Relaxed structures: F-43m GaAs(110) on Pnma CaZrO3(010)

3 cells of GaAs(110) on 2 of CaZrO3(010), with [001] along [001]; the film is strained by −1.4% and −3.8% in the plane and +1.3% along its normal. The learned potential PET-MAD placed the film on the substrate, for up to three pairs of terminations. DFT then relaxed up to 6 Å on each side of the interface, with the rest of the substrate held and the rest of the film rigid, and the same atoms of each slab alone.

The interface (36 As, 20 Ca, 36 Ga, 60 O and 20 Zr atoms), relaxed in r2SCAN+rVV10:
172
Lattice="5.572 0 0 0 11.5311 0 0 0 56" pbc="T T F"
O 3.321 2.58 6.549
O 5.037 5.459 6.549
O 3.321 8.345 6.549
O 5.037 11.225 6.549
Ca 2.929 0.346 6.727
Ca 5.432 3.229 6.728
Ca 2.929 6.112 6.727
Ca 5.432 8.995 6.728
O 1.045 1.763 8.068
O 1.741 4.645 8.066
O 1.045 7.529 8.068
O 1.741 10.41 8.066
Zr 0.021 0.01 8.484
Zr 2.767 2.892 8.484
Zr 0.021 5.776 8.484
Zr 2.767 8.657 8.484
O 3.823 1.065 8.907
O 4.538 3.946 8.904
O 3.823 6.83 8.907
O 4.538 9.712 8.904
O 0.596 0.247 10.526
Ca 5.514 2.579 10.532
O 2.19 3.131 10.526
Ca 2.843 5.461 10.532
O 0.596 6.013 10.526
Ca 5.514 8.345 10.532
O 2.19 8.896 10.526
Ca 2.843 11.227 10.532
O 3.882 1.151 12.056
O 4.475 4.034 12.056
O 3.882 6.916 12.056
O 4.475 9.799 12.056
Zr 0 0 12.51
Zr 2.786 2.883 12.51
Zr 0 5.766 12.51
Zr 2.786 8.648 12.51
O 1.096 1.732 12.965
O 1.69 4.615 12.965
O 1.096 7.497 12.965
O 1.69 10.38 12.965
Ca 2.711 0.302 14.51
O 3.383 2.644 14.51
Ca 0.075 3.185 14.51
O 4.975 5.527 14.51
Ca 2.711 6.067 14.51
O 3.383 8.409 14.51
Ca 0.075 8.95 14.51
O 4.975 11.292 14.51
O 1.096 1.732 16.055
O 1.69 4.615 16.055
O 1.096 7.497 16.055
O 1.69 10.38 16.055
Zr 0 0 16.51
Zr 2.786 2.883 16.51
Zr 0 5.766 16.51
Zr 2.786 8.648 16.51
O 3.882 1.151 16.964
O 4.475 4.034 16.964
O 3.882 6.916 16.964
O 4.475 9.799 16.964
O 0.597 0.239 18.509
Ca 5.497 2.581 18.509
O 2.189 3.122 18.509
Ca 2.861 5.464 18.509
O 0.597 6.004 18.509
Ca 5.497 8.346 18.509
O 2.189 8.887 18.509
Ca 2.861 11.229 18.509
O 3.896 1.171 20.047
O 3.893 6.914 19.99
O 4.465 4.055 20.051
O 4.482 9.789 20.088
Zr 2.795 2.885 20.494
Zr 5.543 5.777 20.528
Zr 2.779 8.62 20.489
Zr 0.022 11.521 20.498
O 1.133 1.742 20.901
O 1.081 7.487 20.941
O 1.728 10.392 20.86
O 1.646 4.591 20.985
Ca 2.735 0.3 22.422
Ca 0.137 3.139 22.491
O 3.411 8.246 22.455
Ca 0.056 8.91 22.525
O 5.018 11.471 22.48
O 3.445 2.7 22.561
O 4.92 5.561 22.62
Ca 2.601 5.971 22.575
O 1.632 10.253 23.662
O 1.286 1.538 23.826
O 1.454 4.398 24.028
O 1.228 7.336 23.953
Zr 2.821 8.771 24.333
Zr 0.076 11.491 24.444
Zr 2.739 2.877 24.478
O 4.512 9.822 24.468
Zr 5.51 5.873 24.6
O 4.018 1.068 25.135
O 4.158 4.262 25.287
O 4.061 7.215 25.296
As 1.923 9.97 26.78
Ga 3.25 0.502 26.869
As 1.725 2.345 26.975
As 1.643 6.031 26.961
Ga 3.277 4.267 27.068
Ga 3.27 7.765 27.066
As 4.725 0.332 28.853
Ga 0.63 9.948 28.852
Ga 0.534 2.278 29.048
As 4.669 4.191 29.036
As 4.729 8.025 28.966
Ga 0.557 6.078 29.074
Ga 3.386 0.308 30.932
As 1.923 2.227 31.018
Ga 3.31 4.17 31.026
As 1.934 6.121 31.038
Ga 3.352 8.06 30.984
As 1.887 9.956 30.956
As 4.695 0.336 33.013
Ga 0.556 2.257 33.013
As 4.695 4.18 33.013
Ga 0.556 6.101 33.013
As 4.695 8.024 33.013
Ga 0.556 9.944 33.013
Ga 3.342 0.335 35.037
As 1.909 2.258 35.037
Ga 3.342 4.179 35.037
As 1.909 6.102 35.037
Ga 3.342 8.023 35.037
As 1.909 9.945 35.037
As 4.695 0.336 37.061
Ga 0.556 2.257 37.061
As 4.695 4.18 37.061
Ga 0.556 6.101 37.061
As 4.695 8.024 37.061
Ga 0.556 9.944 37.061
Ga 3.342 0.335 39.086
As 1.909 2.258 39.086
Ga 3.342 4.179 39.086
As 1.909 6.102 39.086
Ga 3.342 8.023 39.086
As 1.909 9.945 39.086
As 4.695 0.336 41.11
Ga 0.556 2.257 41.11
As 4.695 4.18 41.11
Ga 0.556 6.101 41.11
As 4.695 8.024 41.11
Ga 0.556 9.944 41.11
Ga 3.342 0.335 43.134
As 1.909 2.258 43.134
Ga 3.342 4.179 43.134
As 1.909 6.102 43.134
Ga 3.342 8.023 43.134
As 1.909 9.945 43.134
Ga 0.541 2.256 45.134
Ga 0.541 6.1 45.134
Ga 0.541 9.943 45.134
As 4.669 0.334 45.178
As 4.669 4.178 45.178
As 4.669 8.022 45.178
As 1.913 2.252 47.151
As 1.913 6.096 47.151
As 1.913 9.94 47.151
Ga 3.361 0.331 47.278
Ga 3.361 4.175 47.278
Ga 3.361 8.018 47.278
Ga 0.139 2.249 48.771
Ga 0.139 6.093 48.771
Ga 0.139 9.937 48.771
As 4.493 0.327 49.472
As 4.493 4.171 49.472
As 4.493 8.014 49.472

The strained slab of F-43m GaAs(110) alone (36 As and 36 Ga atoms), relaxed in r2SCAN+rVV10:
72
Lattice="5.572 0 0 0 11.5311 0 0 0 35.84" pbc="T T F"
As 1.713 2.23 6.518
As 1.713 6.074 6.518
As 1.713 9.918 6.518
Ga 2.93 0.308 7.225
Ga 2.93 4.152 7.224
Ga 2.93 7.996 7.224
Ga 0.583 2.231 8.713
Ga 0.583 6.075 8.713
Ga 0.583 9.918 8.713
As 4.704 0.309 8.842
As 4.704 4.153 8.842
As 4.704 7.997 8.842
As 1.884 2.232 10.809
As 1.884 6.076 10.809
As 1.884 9.919 10.809
Ga 3.33 0.31 10.861
Ga 3.33 4.154 10.861
Ga 3.33 7.998 10.86
As 4.697 0.313 12.859
Ga 0.559 2.233 12.859
As 4.697 4.156 12.859
Ga 0.559 6.077 12.859
As 4.697 8 12.859
Ga 0.559 9.921 12.859
Ga 3.345 0.312 14.884
As 1.911 2.235 14.884
Ga 3.345 4.155 14.884
As 1.911 6.078 14.884
Ga 3.345 7.999 14.884
As 1.911 9.922 14.884
As 4.697 0.313 16.908
Ga 0.559 2.233 16.908
As 4.697 4.156 16.908
Ga 0.559 6.077 16.908
As 4.697 8 16.908
Ga 0.559 9.921 16.908
Ga 3.345 0.312 18.932
As 1.911 2.235 18.932
Ga 3.345 4.155 18.932
As 1.911 6.078 18.932
Ga 3.345 7.999 18.932
As 1.911 9.922 18.932
As 4.697 0.313 20.957
Ga 0.559 2.233 20.957
As 4.697 4.156 20.957
Ga 0.559 6.077 20.957
As 4.697 8 20.957
Ga 0.559 9.921 20.957
Ga 3.345 0.312 22.981
As 1.911 2.235 22.981
Ga 3.345 4.155 22.981
As 1.911 6.078 22.981
Ga 3.345 7.999 22.981
As 1.911 9.922 22.981
As 4.671 0.311 25.024
Ga 0.543 2.232 24.981
As 4.671 4.155 25.024
Ga 0.543 6.076 24.981
As 4.671 7.998 25.024
Ga 0.543 9.92 24.981
As 1.915 2.229 26.997
As 1.915 6.073 26.997
As 1.915 9.916 26.997
Ga 3.363 0.307 27.124
Ga 3.363 4.151 27.124
Ga 3.363 7.995 27.124
Ga 0.142 2.226 28.617
Ga 0.142 6.069 28.617
Ga 0.142 9.913 28.617
As 4.495 0.303 29.319
As 4.495 4.147 29.319
As 4.495 7.991 29.319

The interface (36 As, 20 Ca, 36 Ga, 60 O and 20 Zr atoms), relaxed in r2SCAN+rVV10:
172
Lattice="5.572 0 0 0 11.5311 0 0 0 57.6" pbc="T T F"
O 3.847 1.101 7.149
O 4.512 3.982 7.147
O 3.847 6.866 7.149
O 4.512 9.748 7.147
Zr 5.446 0.007 7.573
Zr 2.91 2.891 7.572
Zr 5.446 5.772 7.573
Zr 2.91 8.656 7.572
O 1.19 1.575 7.928
O 1.596 4.459 7.928
O 1.19 7.341 7.928
O 1.596 10.224 7.928
Ca 2.647 0.253 9.367
Ca 0.138 3.136 9.369
Ca 2.647 6.018 9.367
Ca 0.138 8.901 9.369
O 3.409 2.646 9.484
O 4.949 5.529 9.484
O 3.409 8.411 9.484
O 4.949 11.294 9.484
O 1.104 1.714 11.008
O 1.682 4.597 11.008
O 1.104 7.48 11.008
O 1.682 10.362 11.008
Zr 2.782 2.864 11.492
Zr 0.004 5.747 11.493
Zr 2.782 8.63 11.492
Zr 0.004 11.513 11.493
O 3.882 1.151 11.936
O 4.475 4.034 11.936
O 3.882 6.916 11.936
O 4.475 9.799 11.936
O 0.597 0.239 13.482
Ca 5.497 2.581 13.482
O 2.189 3.122 13.482
Ca 2.861 5.464 13.482
O 0.597 6.004 13.482
Ca 5.497 8.346 13.482
O 2.189 8.887 13.482
Ca 2.861 11.229 13.482
O 3.882 1.151 15.027
O 4.475 4.034 15.027
O 3.882 6.916 15.027
O 4.475 9.799 15.027
Zr 0 0 15.481
Zr 2.786 2.883 15.481
Zr 0 5.766 15.481
Zr 2.786 8.648 15.481
O 1.096 1.732 15.935
O 1.69 4.615 15.935
O 1.096 7.497 15.935
O 1.69 10.38 15.935
Ca 2.711 0.302 17.481
O 3.383 2.644 17.481
Ca 0.075 3.185 17.481
O 4.975 5.527 17.481
Ca 2.711 6.067 17.481
O 3.383 8.409 17.481
Ca 0.075 8.95 17.481
O 4.975 11.292 17.481
O 1.096 1.732 19.026
O 1.69 4.615 19.026
O 1.096 7.497 19.026
O 1.69 10.38 19.026
Zr 0 0 19.48
Zr 2.786 2.883 19.48
Zr 0 5.766 19.48
Zr 2.786 8.648 19.48
O 3.882 1.151 19.935
O 4.475 4.034 19.935
O 3.882 6.916 19.935
O 4.475 9.799 19.935
Ca 2.836 5.492 21.422
Ca 5.511 8.333 21.443
O 2.166 8.889 21.442
O 0.603 0.295 21.473
Ca 5.492 2.58 21.461
O 2.206 3.122 21.534
O 0.596 5.966 21.463
Ca 2.858 11.217 21.481
O 4.502 9.778 22.949
O 3.841 6.857 22.975
O 3.85 1.136 23.129
O 4.529 3.925 23.104
Zr 2.772 2.912 23.487
Zr 5.54 5.793 23.52
Zr 2.812 8.664 23.469
Zr 0.019 11.526 23.529
O 1.087 7.493 23.922
O 1.727 10.389 23.878
O 1.694 4.586 24.02
O 1.151 1.726 24.066
Ca 2.886 0.291 25.224
Ca 2.794 6.175 25.282
Ca 5.518 8.956 25.345
Ca 0.011 3.321 25.374
O 4.887 5.503 25.373
O 3.408 8.364 25.352
O 4.951 11.129 25.369
O 3.475 2.565 25.773
Ga 2.996 2.631 27.596
As 1.508 0.707 27.784
As 1.624 4.614 27.764
As 1.641 8.403 27.856
Ga 2.843 10.379 28.417
Ga 2.871 6.482 28.517
As 4.475 2.655 29.74
Ga 0.429 0.814 29.946
Ga 0.446 4.489 29.897
Ga 0.417 8.434 29.97
As 4.586 10.382 30.041
As 4.622 6.463 30.09
Ga 3.262 2.666 31.907
As 1.767 0.773 31.985
As 1.755 4.545 31.971
Ga 3.169 6.482 32.042
As 1.764 8.429 32.002
Ga 3.18 10.364 32.026
Ga 0.419 0.737 34.013
As 4.558 2.66 34.013
Ga 0.419 4.581 34.013
As 4.558 6.504 34.013
Ga 0.419 8.425 34.013
As 4.558 10.348 34.013
As 1.772 0.738 36.038
Ga 3.205 2.659 36.038
As 1.772 4.582 36.038
Ga 3.205 6.503 36.038
As 1.772 8.426 36.038
Ga 3.205 10.347 36.038
Ga 0.419 0.737 38.062
As 4.558 2.66 38.062
Ga 0.419 4.581 38.062
As 4.558 6.504 38.062
Ga 0.419 8.425 38.062
As 4.558 10.348 38.062
As 1.772 0.738 40.086
Ga 3.205 2.659 40.086
As 1.772 4.582 40.086
Ga 3.205 6.503 40.086
As 1.772 8.426 40.086
Ga 3.205 10.347 40.086
Ga 0.419 0.737 42.111
As 4.558 2.66 42.111
Ga 0.419 4.581 42.111
As 4.558 6.504 42.111
Ga 0.419 8.425 42.111
As 4.558 10.348 42.111
As 1.772 0.738 44.135
Ga 3.205 2.659 44.135
As 1.772 4.582 44.135
Ga 3.205 6.503 44.135
As 1.772 8.426 44.135
Ga 3.205 10.347 44.135
Ga 0.403 0.736 46.135
Ga 0.403 4.58 46.135
Ga 0.403 8.424 46.135
As 4.531 2.658 46.178
As 4.531 6.502 46.178
As 4.531 10.346 46.178
As 1.776 0.733 48.151
As 1.776 4.577 48.151
As 1.776 8.42 48.151
Ga 3.224 2.655 48.278
Ga 3.224 6.498 48.278
Ga 3.224 10.342 48.278
Ga 0.002 0.729 49.771
Ga 0.002 4.573 49.771
Ga 0.002 8.417 49.771
As 4.356 2.651 50.473
As 4.356 6.495 50.473
As 4.356 10.338 50.473
